Relaxed structures: Fm-3m LaSe(100) on Fm-3m BaS(100)

9 cells of LaSe(100) on 8 of BaS(100), with [01-1] along [001]; the film is strained by −1.0% and −1.0% in the plane and +0.5% along its normal. The learned potential PET-MAD placed the film on the substrate, for up to three pairs of terminations. DFT then relaxed up to 6 Å on each side of the interface, with the rest of the substrate held and the rest of the film rigid, and the same atoms of each slab alone.

The interface (48 Ba, 36 La, 48 S and 36 Se atoms), relaxed in r2SCAN+rVV10:
168
Lattice="9.034 9.034 0 -9.034 9.034 0 0 0 43.2" pbc="T T F"
S 0.002 0.002 7.329
Ba -2.255 2.259 7.323
S -4.515 4.519 7.329
S 0.002 4.519 7.329
S 4.519 4.519 7.329
Ba -6.772 6.776 7.323
Ba -2.255 6.776 7.323
Ba 2.262 6.776 7.323
S -4.515 9.036 7.329
S 0.002 9.036 7.329
S 4.519 9.036 7.329
Ba -6.772 11.293 7.323
Ba -2.255 11.293 7.323
Ba 2.262 11.293 7.323
S 0.002 13.553 7.329
Ba -2.255 15.81 7.323
Ba 0.004 0.004 10.463
S -2.257 2.264 10.455
S 2.26 2.264 10.455
Ba -4.513 4.521 10.463
Ba 0.004 4.521 10.463
Ba 4.521 4.521 10.463
S -6.774 6.781 10.455
S -2.257 6.781 10.455
S 2.26 6.781 10.455
S 6.777 6.781 10.455
Ba -4.513 9.038 10.463
Ba 0.004 9.038 10.463
Ba 4.521 9.038 10.463
S -2.257 11.298 10.455
S 2.26 11.298 10.455
Ba 0.004 13.555 10.463
S 0 0 13.671
Ba -2.259 2.259 13.671
Ba 2.259 2.259 13.671
S -4.517 4.517 13.671
S 0 4.517 13.671
S 4.517 4.517 13.671
Ba -6.775 6.775 13.671
Ba -2.259 6.776 13.671
Ba 2.259 6.776 13.671
Ba 6.775 6.775 13.671
S -4.517 9.034 13.671
S 0 9.034 13.671
S 4.517 9.034 13.671
Ba -2.259 11.293 13.671
Ba 2.259 11.293 13.671
S 0 13.551 13.671
Ba 0 0 16.865
S -2.259 2.259 16.865
S 2.259 2.259 16.865
Ba -4.517 4.517 16.865
Ba 0 4.517 16.865
Ba 4.517 4.517 16.865
S -6.775 6.775 16.865
S -2.259 6.776 16.865
S 2.259 6.776 16.865
S 6.775 6.775 16.865
Ba -4.517 9.034 16.865
Ba 0 9.034 16.865
Ba 4.517 9.034 16.865
S -2.259 11.293 16.865
S 2.259 11.293 16.865
Ba 0 13.551 16.865
S -4.517 4.516 19.977
Ba -2.268 6.765 20.045
Ba 2.267 11.3 20.044
Ba 6.766 11.299 20.044
Ba 2.266 15.799 20.044
S 0 -0.001 20.07
Ba 2.247 2.246 20.095
S 0.039 4.515 20.073
Ba 2.247 6.785 20.096
Ba 6.786 6.784 20.096
S -0.001 9.032 20.07
S 4.516 8.993 20.071
S -4.518 9.072 20.073
Ba -2.248 11.28 20.096
S -0.04 13.549 20.07
S 4.516 4.515 20.223
S -2.302 6.731 23.131
S 2.3 11.333 23.126
S 6.73 11.332 23.129
Ba 4.516 13.549 23.139
S 2.299 15.763 23.128
Ba 0.008 4.515 23.204
Ba -4.518 9.041 23.204
Ba -0.001 9.031 23.206
Ba 4.516 9.022 23.203
Ba 9.033 9.032 23.206
Ba -0.01 13.549 23.203
Ba -4.518 13.548 23.321
S 2.197 2.195 23.397
S 2.198 6.835 23.396
S 6.837 6.835 23.395
S -2.197 11.23 23.396
Se -1.44 1.461 26.549
Se -4.505 4.526 26.475
Se 1.468 4.525 26.508
La 1.605 7.447 26.535
Se -7.57 7.591 26.549
Se -1.44 7.591 26.548
Se 4.528 7.587 26.508
Se -4.506 10.499 26.508
Se 1.464 10.495 26.55
La -7.429 10.636 26.532
La -1.584 10.636 26.534
Se -1.444 13.559 26.508
La -1.583 16.482 26.537
La -1.567 4.528 26.767
La -4.503 7.463 26.767
La 4.531 10.621 26.764
La 1.59 13.561 26.763
La -4.505 13.56 26.916
La -1.499 1.519 29.64
La -4.505 4.526 29.581
La 1.538 4.525 29.615
La -7.511 7.531 29.64
La -1.499 7.531 29.639
Se 1.51 7.544 29.593
La 4.529 7.516 29.615
Se -7.524 10.541 29.592
Se -1.486 10.541 29.593
La -4.505 10.569 29.615
La 1.523 10.553 29.64
La -1.514 13.559 29.615
Se -1.486 16.578 29.594
Se -1.476 4.525 29.683
Se -4.505 7.555 29.683
Se 4.529 10.53 29.681
Se 1.5 13.559 29.681
Se -4.505 13.559 29.763
Se -1.495 1.514 32.651
Se -4.506 4.525 32.651
La -1.494 4.526 32.7
Se 1.517 4.525 32.651
Se -7.517 7.536 32.651
La -4.505 7.537 32.7
Se -1.495 7.536 32.651
La 1.518 7.537 32.7
Se 4.528 7.536 32.651
La -7.516 10.548 32.7
Se -4.506 10.548 32.651
La -1.494 10.548 32.7
Se 1.517 10.548 32.651
La 4.529 10.548 32.7
La -4.505 13.56 32.7
Se -1.495 13.559 32.651
La 1.518 13.56 32.7
La -1.493 16.571 32.7
La -1.498 1.519 35.559
La -4.509 4.53 35.559
La 1.513 4.53 35.559
La -7.521 7.542 35.559
La -1.498 7.542 35.559
La 4.525 7.542 35.559
La -4.509 10.553 35.559
La 1.513 10.553 35.559
La -1.498 13.564 35.559
Se 1.514 1.519 35.868
Se -1.497 4.53 35.868
Se 4.526 4.53 35.868
Se -4.508 7.542 35.868
Se 1.514 7.542 35.868
Se 7.537 7.542 35.868
Se -1.497 10.553 35.868
Se 4.526 10.553 35.868
Se 1.514 13.564 35.868

The strained slab of Fm-3m LaSe(100) alone (36 La and 36 Se atoms), relaxed in r2SCAN+rVV10:
72
Lattice="9.034 9.034 0 -9.034 9.034 0 0 0 23.04" pbc="T T F"
Se -1.494 1.518 6.801
Se -4.505 4.529 6.801
Se 1.517 4.529 6.801
Se -7.516 7.54 6.801
Se -1.494 7.54 6.8
Se 4.529 7.54 6.801
Se -4.505 10.552 6.801
Se 1.518 10.552 6.801
Se -1.494 13.563 6.801
La 1.518 1.518 7.135
La -1.494 4.529 7.135
La 4.529 4.529 7.135
La -4.505 7.541 7.135
La 1.517 7.541 7.135
La 7.54 7.54 7.135
La -1.493 10.552 7.135
La 4.529 10.552 7.135
La 1.518 13.563 7.135
La -1.492 1.515 9.957
La -4.503 4.527 9.957
Se -1.492 4.526 10.05
La 1.52 4.526 9.957
La -7.514 7.538 9.957
Se -4.503 7.538 10.05
La -1.492 7.538 9.956
Se 1.52 7.537 10.05
La 4.531 7.538 9.957
Se -7.514 10.549 10.05
La -4.503 10.549 9.957
Se -1.492 10.549 10.05
La 1.519 10.549 9.957
Se 4.531 10.549 10.05
Se -4.503 13.561 10.05
La -1.492 13.56 9.957
Se 1.52 13.56 10.05
Se -1.491 16.572 10.05
Se -1.49 1.512 13.01
Se -4.502 4.524 13.01
Se 1.521 4.524 13.01
Se -7.513 7.535 13.01
Se -1.49 7.535 13.01
Se 4.532 7.535 13.01
Se -4.502 10.546 13.01
Se 1.521 10.546 13.01
Se -1.49 13.558 13.01
La -1.489 4.524 13.058
La -4.501 7.536 13.058
La 1.522 7.536 13.058
La -7.512 10.547 13.058
La -1.489 10.547 13.058
La 4.533 10.547 13.058
La -4.501 13.558 13.058
La 1.522 13.558 13.058
La -1.489 16.57 13.058
La -1.494 1.518 15.917
La -4.505 4.529 15.917
La 1.518 4.529 15.917
La -7.516 7.54 15.917
La -1.494 7.54 15.917
La 4.529 7.54 15.917
La -4.505 10.552 15.917
La 1.518 10.552 15.917
La -1.494 13.563 15.917
Se 1.518 1.518 16.227
Se -1.493 4.529 16.227
Se 4.53 4.529 16.227
Se -4.504 7.54 16.227
Se 1.518 7.54 16.227
Se 7.541 7.54 16.227
Se -1.493 10.552 16.227
Se 4.53 10.552 16.227
Se 1.518 13.563 16.227
